Relaxed structures from a DFT study of the gas-phase oxidative addition RuCl4 + NH3 → RuH(NH2)Cl4

They can include metastable forms and fragments. Learned potentials proposed many of the starting structures.

A free molecule (4 Cl, 3 H, 1 N and 1 Ru atoms, triplet), relaxed in ωB97X-D3(BJ):
9
pbc="F F F"
Ru -0.073 -0.031 -0.6
Cl 1.927 0.927 -0.847
Cl 0.867 -1.599 0.864
Cl -2.085 -0.935 -0.268
Cl -0.721 0.759 -2.574
H 0.395 -1.291 -1.395
N -0.205 0.826 1.234
H 0.691 1.017 1.685
H -0.795 0.326 1.901

The reactants' complex (4 Cl, 3 H, 1 N and 1 Ru atoms, singlet), relaxed in ωB97X-D3(BJ):
9
pbc="F F F"
Ru 0.339 -0.244 -0.823
Cl 2.028 -0.927 0.393
Cl 0.151 1.902 -1.223
Cl -1.471 -1.476 -0.884
Cl 1.16 -0.834 -2.815
N -0.454 0.325 1.101
H -1.372 0.747 0.995
H -0.541 -0.489 1.703
H 0.16 0.997 1.553
